Relaxed structures: P-3m1 La2O3(0001) on R-3m RbErO2(0001)

3 cells of La2O3(0001) on 4 of RbErO2(0001), with [01-10] along [1-210]; the film is strained by +0.8% and +0.8% in the plane and −0.9% along its normal. The learned potential PET-MAD placed the film on the substrate, for up to three pairs of terminations. DFT then relaxed up to 6 Å on each side of the interface, with the rest of the substrate held and the rest of the film rigid, and the same atoms of each slab alone.

The interface (12 Er, 18 La, 51 O and 12 Rb atoms), relaxed in r2SCAN+rVV10:
93
Lattice="-6.8495 0 0 3.4247 -5.9318 0 0 0 51.84" pbc="T T F"
Rb -1.84 -3.042 6.725
Rb -3.553 -0.076 6.725
O -0.066 -3.99 8.57
O -1.778 -1.024 8.57
O -3.384 -3.927 8.677
O -5.096 -0.961 8.677
Er 1.718 -4.937 9.675
Er 0.005 -1.972 9.675
Er -1.727 -4.949 9.823
Er -3.439 -1.983 9.823
O 1.674 -2.985 10.906
O -0.038 -0.019 10.906
O 0.021 -5.916 10.958
O -1.691 -2.95 10.958
Rb -3.425 -3.955 13.008
Rb 0 -3.955 13.008
Rb -5.137 -0.989 13.008
Rb -1.712 -0.989 13.008
O -1.712 -4.943 15.112
O 1.712 -4.943 15.112
O -3.425 -1.977 15.112
O 0 -1.977 15.112
Er -1.712 -2.966 16.242
Er 1.712 -2.966 16.242
Er -3.425 0 16.242
Er 0 0 16.242
O -3.425 -3.955 17.372
O 0 -3.955 17.372
O -5.137 -0.989 17.372
O -1.712 -0.989 17.372
Rb -1.712 -4.943 19.475
Rb 1.712 -4.943 19.475
Rb -3.425 -1.977 19.475
Rb 0 -1.977 19.475
O -1.734 -2.987 21.541
O -3.449 -0.02 21.544
O -3.388 -5.918 21.593
O -5.101 -2.952 21.594
Er 0.016 -3.952 22.628
Er -1.696 -0.989 22.629
Er -3.436 -3.967 22.764
Er -5.148 -1.003 22.775
O 1.674 -4.973 23.76
O -0.045 -2.011 23.762
O -1.645 -4.913 23.866
O -3.359 -1.947 23.858
Rb 0.151 -5.866 25.629
Rb -1.607 -2.936 25.628
O -0.023 -3.745 28.417
O -3.388 -1.733 28.448
O -3.423 -5.701 28.643
La -4.588 -3.689 29.008
La -1.115 -5.709 29.119
La -1.134 -1.777 29.125
O -5.654 -1.857 30.537
O 1.065 -5.682 30.581
O -2.228 -3.659 30.58
La -3.425 -5.689 32.018
La 0.016 -3.735 32.027
La -3.415 -1.76 32.025
O -1.16 -5.715 32.662
O -4.544 -3.743 32.687
O -1.119 -1.728 32.66
O -3.416 -5.707 34.453
O 0.009 -3.729 34.453
O -3.416 -1.752 34.453
La -1.132 -5.706 35.099
La -4.556 -3.729 35.099
La -1.132 -1.752 35.099
O 1.152 -5.708 36.575
O -2.273 -3.731 36.575
O -5.697 -1.754 36.575
La -3.414 -5.705 38.051
La 0.011 -3.728 38.051
La -3.414 -1.751 38.051
O -1.131 -5.706 38.698
O -4.556 -3.728 38.698
O -1.131 -1.751 38.698
O -3.413 -5.706 40.463
O 0.011 -3.728 40.463
O -3.413 -1.751 40.463
La -1.134 -5.708 41.124
La -4.559 -3.731 41.124
La -1.135 -1.754 41.124
O 1.156 -5.703 42.6
O -2.269 -3.726 42.6
O -5.694 -1.748 42.6
La -3.418 -5.708 44.119
La 0.007 -3.731 44.119
La -3.418 -1.754 44.119
O -1.133 -5.707 44.729
O -4.558 -3.73 44.729
O -1.133 -1.752 44.729

The strained slab of P-3m1 La2O3(0001) alone (18 La and 27 O atoms), relaxed in r2SCAN+rVV10:
45
Lattice="-6.8495 0 0 3.4247 -5.9318 0 0 0 30.24" pbc="T T F"
O -3.376 -5.783 7.069
O 0.048 -3.807 7.071
O -3.377 -1.829 7.083
La -1.095 -5.781 7.661
La -4.518 -3.809 7.661
La -1.09 -1.827 7.66
O 1.195 -5.781 9.152
O -2.234 -3.815 9.152
O -5.668 -1.828 9.153
La -3.377 -5.785 10.617
La 0.048 -3.807 10.617
La -3.377 -1.83 10.617
O -1.092 -5.786 11.264
O -4.519 -3.805 11.264
O -1.096 -1.831 11.265
O -3.377 -5.785 13.048
O 0.047 -3.808 13.048
O -3.377 -1.83 13.048
La -1.093 -5.785 13.694
La -4.518 -3.807 13.694
La -1.093 -1.83 13.694
O 1.19 -5.787 15.171
O -2.234 -3.809 15.171
O -5.659 -1.832 15.171
La -3.376 -5.784 16.646
La 0.049 -3.806 16.646
La -3.376 -1.829 16.646
O -1.093 -5.784 17.293
O -4.518 -3.807 17.293
O -1.093 -1.829 17.293
O -3.375 -5.784 19.058
O 0.05 -3.807 19.058
O -3.375 -1.83 19.058
La -1.096 -5.787 19.72
La -4.521 -3.809 19.72
La -1.096 -1.832 19.72
O 1.194 -5.781 21.195
O -2.23 -3.804 21.195
O -5.655 -1.827 21.195
La -3.38 -5.787 22.714
La 0.045 -3.81 22.714
La -3.38 -1.832 22.714
O -1.095 -5.785 23.324
O -4.52 -3.808 23.324
O -1.095 -1.831 23.324
